Relaxed structures: R-3m KLaTe2(10-14) on I-42d CuInS2(101)

3 cells of KLaTe2(10-14) on 4 of CuInS2(101), with [12-3-1] along [010]; the film is strained by +3.2% and −3.7% in the plane and +0.1% along its normal. The learned potential PET-MAD placed the film on the substrate, for up to three pairs of terminations. DFT then relaxed up to 6 Å on each side of the interface, with the rest of the substrate held and the rest of the film rigid, and the same atoms of each slab alone.

The interface (40 Cu, 40 In, 18 K, 18 La, 80 S and 36 Te atoms), relaxed in r2SCAN+rVV10:
232
Lattice="10.9942 0 0 5.4971 12.3887 0 0 0 56" pbc="T T F"
S 1.465 2.058 6.501
S 6.962 2.058 6.501
S 4.213 8.253 6.501
S 9.71 8.253 6.501
Cu 5.491 0.662 7.137
Cu 10.988 0.662 7.137
Cu 8.24 6.857 7.137
Cu 13.737 6.857 7.137
Cu 5.807 3.42 7.789
Cu 11.304 3.42 7.789
Cu 8.556 9.614 7.789
Cu 14.053 9.614 7.789
S 6.739 5.568 7.968
S 12.236 5.568 7.968
S 9.487 11.762 7.968
S 14.984 11.762 7.968
In 2.645 1.441 8.549
In 8.142 1.441 8.549
In 5.393 7.635 8.549
In 10.89 7.635 8.549
S 4.224 3.237 9.332
S 9.721 3.237 9.332
S 6.973 9.432 9.332
S 12.47 9.432 9.332
In 2.75 5.154 9.917
In 8.247 5.154 9.917
In 5.498 11.348 9.917
In 10.995 11.348 9.917
S 1.394 0.859 10.656
S 6.891 0.859 10.656
S 4.143 7.053 10.656
S 9.64 7.053 10.656
Cu 5.51 2.629 11.139
Cu 11.007 2.629 11.139
Cu 8.259 8.823 11.139
Cu 13.756 8.823 11.139
S 6.712 4.486 11.75
S 12.209 4.486 11.75
S 9.46 10.68 11.75
S 14.957 10.68 11.75
Cu 2.748 0.145 12.366
Cu 8.246 0.145 12.366
Cu 5.497 6.339 12.366
Cu 10.994 6.339 12.366
S 4.123 1.927 12.839
S 9.62 1.927 12.839
S 6.871 8.122 12.839
S 12.368 8.122 12.839
In 2.748 3.852 13.598
In 8.246 3.852 13.598
In 5.497 10.046 13.598
In 10.994 10.046 13.598
S 4.282 5.705 14.214
S 9.78 5.705 14.214
S 7.031 11.899 14.214
S 12.528 11.899 14.214
In 5.497 1.364 14.829
In 10.994 1.364 14.829
In 8.246 7.559 14.829
In 13.743 7.559 14.829
S 6.871 3.289 15.588
S 12.368 3.289 15.588
S 9.62 9.483 15.588
S 15.117 9.483 15.588
Cu 5.497 5.071 16.061
Cu 10.994 5.071 16.061
Cu 8.246 11.266 16.061
Cu 13.743 11.266 16.061
S 3.963 0.73 16.677
S 9.46 0.73 16.677
S 6.712 6.925 16.677
S 12.209 6.925 16.677
Cu 2.748 2.584 17.293
Cu 8.246 2.584 17.293
Cu 5.497 8.778 17.293
Cu 10.994 8.778 17.293
S 4.123 4.367 17.765
S 9.62 4.367 17.765
S 6.871 10.561 17.765
S 12.368 10.561 17.765
In 5.497 0.097 18.524
In 10.994 0.097 18.524
In 8.246 6.291 18.524
In 13.743 6.291 18.524
S 1.534 1.95 19.14
S 7.031 1.95 19.14
S 4.282 8.144 19.14
S 9.78 8.144 19.14
In 5.497 3.803 19.756
In 10.994 3.803 19.756
In 8.246 9.998 19.756
In 13.743 9.998 19.756
S 6.871 5.728 20.515
S 12.368 5.728 20.515
S 9.62 11.922 20.515
S 15.117 11.922 20.515
Cu 2.748 1.316 20.987
Cu 8.246 1.316 20.987
Cu 5.497 7.51 20.987
Cu 10.994 7.51 20.987
S 3.963 3.17 21.603
S 9.46 3.17 21.603
S 6.712 9.364 21.603
S 12.209 9.364 21.603
Cu 2.748 5.023 22.219
Cu 8.246 5.023 22.219
Cu 5.497 11.217 22.219
Cu 10.994 11.217 22.219
S 1.374 0.611 22.692
S 6.871 0.611 22.692
S 4.123 6.806 22.692
S 9.62 6.806 22.692
In 5.497 2.536 23.451
In 10.994 2.536 23.451
In 8.246 8.73 23.451
In 13.743 8.73 23.451
S 7.031 4.389 24.066
S 12.528 4.389 24.066
S 9.78 10.584 24.066
S 15.276 10.584 24.066
In 2.748 0.048 24.682
In 8.246 0.048 24.682
In 5.497 6.243 24.682
In 10.994 6.243 24.682
S 9.606 1.977 25.434
S 6.859 8.165 25.428
S 12.361 8.168 25.439
S 4.139 1.951 25.458
Cu 2.73 3.739 25.942
Cu 8.265 3.774 25.912
Cu 11.008 9.961 25.91
Cu 5.469 9.948 25.955
S 3.899 5.662 26.488
S 6.656 11.86 26.483
S 9.553 5.563 26.561
S 12.279 11.761 26.561
Cu 8.213 7.35 27.087
Cu 5.497 1.177 27.166
Cu 10.866 1.275 27.221
Cu 13.626 7.48 27.235
S 6.792 3.058 27.535
S 9.499 9.241 27.484
S 1.402 2.94 27.652
S 4.146 9.162 27.675
In 5.514 5.04 28.266
In 8.215 11.2 28.288
In 11.178 4.994 28.404
In 13.942 11.222 28.362
S 7.144 6.735 29.001
S 4.405 0.519 29.08
S 9.704 0.779 29.128
S 12.429 7.012 29.139
In 8.181 2.7 29.53
In 10.699 8.737 29.544
In 2.808 2.334 29.637
In 5.647 8.593 29.615
S 3.721 4.609 29.899
S 6.638 10.767 30.046
S 12.374 10.46 30.156
S 9.806 4.346 30.284
La 11.193 12.362 32.013
Te 6.82 2.964 32.069
K 8.393 6.215 32.234
Te 5.076 7.529 32.253
Te 2.681 1.44 32.437
La 13.076 8.624 32.395
Te 9.813 9.347 32.371
K 10.326 2.19 32.458
La 3.972 4.464 32.643
Te 12.044 5.573 32.775
Te 14.169 11.554 32.818
K 6.467 10.671 32.891
Te 5.535 0.118 35.425
Te 12.962 8.507 35.717
K 7.278 3.267 35.76
La 9.955 9.532 35.822
La 2.662 1.356 35.872
Te 3.925 4.328 35.852
La 11.841 5.49 35.867
K 5.39 7.583 35.868
Te 10.656 2.453 36.002
Te 8.765 6.539 35.962
Te 6.981 10.746 36.09
K 14.467 11.673 36.051
Te 2.631 1.311 39.109
Te 11.793 5.44 39.109
Te 9.96 9.57 39.109
K 6.027 0.37 39.24
La 10.61 2.432 39.24
K 4.195 4.5 39.24
La 8.777 6.561 39.24
K 13.356 8.63 39.24
La 6.945 10.691 39.24
Te 7.594 3.557 39.372
Te 5.762 7.686 39.372
Te 14.924 11.816 39.372
Te 10.58 2.416 42.49
Te 8.748 6.545 42.49
Te 6.916 10.675 42.49
K 2.982 1.476 42.621
La 7.565 3.537 42.621
K 12.144 5.605 42.621
La 5.732 7.667 42.621
K 10.312 9.735 42.621
La 14.894 11.796 42.621
Te 6.382 0.532 42.753
Te 4.549 4.662 42.753
Te 13.711 8.792 42.753
Te 7.511 3.513 45.875
Te 5.679 7.642 45.875
Te 14.841 11.772 45.875
La 6.347 0.518 45.997
Te 3.314 1.64 46.011
K 10.901 2.572 46.005
La 4.515 4.647 45.997
Te 12.475 5.769 46.011
K 9.069 6.701 46.005
La 13.676 8.777 45.997
Te 10.643 9.899 46.011
K 7.237 10.831 46.005
La 3.167 1.574 49.137
La 12.329 5.703 49.137
La 10.497 9.833 49.137
Te 6.206 0.454 49.24
Te 4.373 4.583 49.24
Te 13.535 8.713 49.24
K 7.861 3.686 49.38
K 6.029 7.815 49.38
K 15.191 11.945 49.38
Te 11.286 2.763 49.521
Te 9.453 6.892 49.521
Te 7.621 11.022 49.521

The strained slab of R-3m KLaTe2(10-14) alone (18 K, 18 La and 36 Te atoms), relaxed in r2SCAN+rVV10:
72
Lattice="10.9942 0 0 5.4971 12.3887 0 0 0 30.24" pbc="T T F"
Te 6.888 3.217 6.528
Te 5.056 7.347 6.529
Te 14.218 11.476 6.528
K 10.306 2.286 6.63
K 8.475 6.416 6.629
K 6.643 10.548 6.631
Te 2.793 1.39 6.804
Te 11.955 5.52 6.804
Te 10.123 9.649 6.804
La 5.826 0.271 6.902
La 3.993 4.4 6.902
La 13.156 8.53 6.903
Te 5.678 0.201 10.029
La 2.632 1.314 10.043
K 7.256 3.399 10.04
Te 3.846 4.331 10.029
La 11.794 5.444 10.043
K 5.424 7.528 10.039
Te 13.008 8.46 10.029
La 9.962 9.573 10.043
K 14.585 11.659 10.04
Te 10.629 2.45 10.171
Te 8.797 6.58 10.171
Te 6.965 10.709 10.171
Te 2.609 1.306 13.299
Te 11.771 5.435 13.299
Te 9.939 9.565 13.299
K 6.006 0.365 13.429
La 10.588 2.427 13.429
K 4.173 4.495 13.429
La 8.756 6.556 13.429
K 13.335 8.624 13.429
La 6.923 10.686 13.429
Te 7.573 3.552 13.561
Te 5.74 7.681 13.561
Te 14.902 11.811 13.561
Te 10.559 2.411 16.679
Te 8.727 6.54 16.679
Te 6.894 10.67 16.679
K 2.961 1.471 16.81
La 7.543 3.532 16.81
K 12.123 5.6 16.81
La 5.711 7.662 16.81
K 10.29 9.73 16.81
La 14.873 11.791 16.81
Te 6.361 0.527 16.942
Te 4.528 4.657 16.942
Te 13.69 8.787 16.942
Te 7.49 3.508 20.064
Te 5.658 7.637 20.064
Te 14.819 11.767 20.064
La 6.326 0.513 20.187
Te 3.292 1.635 20.2
K 10.88 2.567 20.194
La 4.493 4.643 20.187
Te 12.454 5.764 20.2
K 9.048 6.696 20.194
La 13.655 8.772 20.187
Te 10.622 9.894 20.2
K 7.215 10.826 20.194
La 3.146 1.569 23.326
La 12.308 5.698 23.326
La 10.476 9.828 23.326
Te 6.184 0.449 23.429
Te 4.352 4.578 23.429
Te 13.514 8.708 23.429
K 7.84 3.681 23.57
K 6.007 7.81 23.57
K 15.169 11.94 23.57
Te 11.264 2.758 23.71
Te 9.432 6.887 23.71
Te 7.6 11.017 23.71

The interface (40 Cu, 40 In, 18 K, 18 La, 80 S and 36 Te atoms), relaxed in r2SCAN+rVV10:
232
Lattice="10.9942 0 0 5.4971 12.3887 0 0 0 57.6" pbc="T T F"
S 6.85 5.666 7.245
S 12.347 5.666 7.245
S 9.599 11.86 7.245
S 15.096 11.86 7.245
S 4.359 3.288 8.446
S 9.856 3.288 8.446
S 7.108 9.483 8.446
S 12.605 9.483 8.446
In 3.139 1.217 8.53
In 8.636 1.217 8.53
In 5.887 7.411 8.53
In 11.384 7.411 8.53
In 2.766 5.019 9.11
In 8.263 5.019 9.11
In 5.514 11.214 9.11
In 11.012 11.214 9.11
S 1.265 0.827 10.027
S 6.763 0.827 10.027
S 4.014 7.021 10.027
S 9.511 7.021 10.027
Cu 5.394 2.672 10.385
Cu 10.892 2.672 10.385
Cu 8.143 8.867 10.385
Cu 13.64 8.867 10.385
S 6.734 4.461 11.029
S 12.231 4.461 11.029
S 9.482 10.655 11.029
S 14.98 10.655 11.029
Cu 2.767 0.115 11.631
Cu 8.264 0.115 11.631
Cu 5.515 6.309 11.631
Cu 11.012 6.309 11.631
S 4.109 1.922 12.141
S 9.606 1.922 12.141
S 6.858 8.117 12.141
S 12.355 8.117 12.141
In 2.748 3.852 12.889
In 8.246 3.852 12.889
In 5.497 10.046 12.889
In 10.994 10.046 12.889
S 4.282 5.705 13.505
S 9.78 5.705 13.505
S 7.031 11.899 13.505
S 12.528 11.899 13.505
In 5.497 1.364 14.121
In 10.994 1.364 14.121
In 8.246 7.559 14.121
In 13.743 7.559 14.121
S 6.871 3.289 14.879
S 12.368 3.289 14.879
S 9.62 9.483 14.879
S 15.117 9.483 14.879
Cu 5.497 5.071 15.352
Cu 10.994 5.071 15.352
Cu 8.246 11.266 15.352
Cu 13.743 11.266 15.352
S 3.963 0.73 15.968
S 9.46 0.73 15.968
S 6.712 6.925 15.968
S 12.209 6.925 15.968
Cu 2.748 2.584 16.584
Cu 8.246 2.584 16.584
Cu 5.497 8.778 16.584
Cu 10.994 8.778 16.584
S 4.123 4.367 17.057
S 9.62 4.367 17.057
S 6.871 10.561 17.057
S 12.368 10.561 17.057
In 5.497 0.097 17.815
In 10.994 0.097 17.815
In 8.246 6.291 17.815
In 13.743 6.291 17.815
S 1.534 1.95 18.431
S 7.031 1.95 18.431
S 4.282 8.144 18.431
S 9.78 8.144 18.431
In 5.497 3.803 19.047
In 10.994 3.803 19.047
In 8.246 9.998 19.047
In 13.743 9.998 19.047
S 6.871 5.728 19.806
S 12.368 5.728 19.806
S 9.62 11.922 19.806
S 15.117 11.922 19.806
Cu 2.748 1.316 20.279
Cu 8.246 1.316 20.279
Cu 5.497 7.51 20.279
Cu 10.994 7.51 20.279
S 3.963 3.17 20.894
S 9.46 3.17 20.894
S 6.712 9.364 20.894
S 12.209 9.364 20.894
Cu 2.748 5.023 21.51
Cu 8.246 5.023 21.51
Cu 5.497 11.217 21.51
Cu 10.994 11.217 21.51
S 1.374 0.611 21.983
S 6.871 0.611 21.983
S 4.123 6.806 21.983
S 9.62 6.806 21.983
In 5.497 2.536 22.742
In 10.994 2.536 22.742
In 8.246 8.73 22.742
In 13.743 8.73 22.742
S 7.031 4.389 23.357
S 12.528 4.389 23.357
S 9.78 10.584 23.357
S 15.276 10.584 23.357
In 2.748 0.048 23.973
In 8.246 0.048 23.973
In 5.497 6.243 23.973
In 10.994 6.243 23.973
S 4.123 1.972 24.732
S 9.62 1.972 24.732
S 6.871 8.167 24.732
S 12.368 8.167 24.732
Cu 2.748 3.755 25.205
Cu 8.246 3.755 25.205
Cu 5.497 9.95 25.205
Cu 10.994 9.95 25.205
S 3.963 5.609 25.821
S 9.46 5.609 25.821
S 6.712 11.803 25.821
S 12.209 11.803 25.821
Cu 11.029 1.284 26.407
Cu 8.254 7.467 26.426
Cu 13.771 7.482 26.411
Cu 5.474 1.249 26.456
S 1.38 3.063 26.92
S 6.852 3.053 26.871
S 4.129 9.264 26.907
S 9.614 9.252 26.897
In 5.477 4.95 27.669
In 10.985 4.961 27.683
In 13.705 11.14 27.679
In 8.246 11.167 27.685
S 9.751 0.631 28.201
S 12.516 6.822 28.22
S 6.975 6.854 28.237
S 4.26 0.632 28.308
In 8.247 2.493 28.834
In 11.018 8.685 28.879
In 2.682 2.441 28.965
In 5.444 8.695 28.951
Cu 0.368 0.186 29.64
S 4.11 4.393 29.681
S 9.543 4.46 29.735
Cu 3.099 6.383 29.706
Cu 8.555 6.46 29.733
S 6.878 10.594 29.72
S 12.256 10.695 29.653
Cu 5.312 0.065 30.292
S 6.812 1.736 30.618
S 1.258 1.824 30.834
S 4.039 8.053 30.789
S 9.601 8.107 30.772
Cu 5.545 3.483 31.131
Cu 13.622 9.711 31.091
Cu 10.539 3.181 31.226
Cu 8.267 9.88 31.381
Te 9.445 12.037 32.469
K 5.872 11.566 33.036
La 6.713 1.143 33.325
La 8.647 5.386 33.301
La 10.61 9.165 33.305
K 2.361 3.094 33.383
Te 9.722 2.34 33.488
Te 5.646 4.183 33.526
Te 11.762 6.174 33.486
Te 7.451 8.378 33.459
Te 13.544 10.546 33.51
K 4.144 7.277 33.611
Te 8.7 5.244 36.531
K 3.466 0.072 36.643
Te 6.849 1.07 36.596
Te 10.574 9.312 36.555
La 9.86 2.23 36.727
La 11.738 6.305 36.709
La 13.566 10.467 36.738
K 7.154 8.438 36.807
Te 5.569 11.63 36.813
Te 1.914 3.284 36.857
K 5.318 4.265 36.855
Te 3.747 7.463 36.925
Te 9.913 2.192 39.97
Te 11.746 6.321 39.97
Te 13.578 10.451 39.97
K 6.517 1.251 40.101
La 1.935 3.313 40.101
K 8.349 5.381 40.101
La 3.767 7.442 40.101
K 10.182 9.511 40.101
La 5.599 11.572 40.101
Te 3.118 0.308 40.233
Te 4.95 4.438 40.233
Te 6.782 8.567 40.233
Te 1.964 3.297 43.351
Te 3.796 7.427 43.351
Te 5.628 11.556 43.351
La 3.147 0.288 43.481
K 9.562 2.357 43.482
La 4.979 4.418 43.481
K 11.394 6.486 43.482
La 6.812 8.548 43.481
K 13.227 10.616 43.482
Te 6.162 1.413 43.614
Te 7.995 5.543 43.614
Te 9.827 9.673 43.614
Te 3.2 0.264 46.736
Te 5.033 4.394 46.736
Te 6.865 8.523 46.736
La 6.197 1.399 46.858
Te 9.23 2.521 46.872
K 1.643 3.453 46.866
La 8.03 5.529 46.858
Te 11.063 6.65 46.872
K 3.475 7.582 46.866
La 9.862 9.658 46.858
Te 12.895 10.78 46.872
K 5.307 11.712 46.866
La 9.377 2.455 49.998
La 11.209 6.584 49.998
La 13.041 10.714 49.998
Te 6.338 1.335 50.101
Te 8.171 5.464 50.101
Te 10.003 9.594 50.101
K 2.851 0.437 50.241
K 4.683 4.567 50.241
K 6.515 8.696 50.241
Te 12.253 3.644 50.382
Te 14.085 7.774 50.382
Te 15.917 11.903 50.382
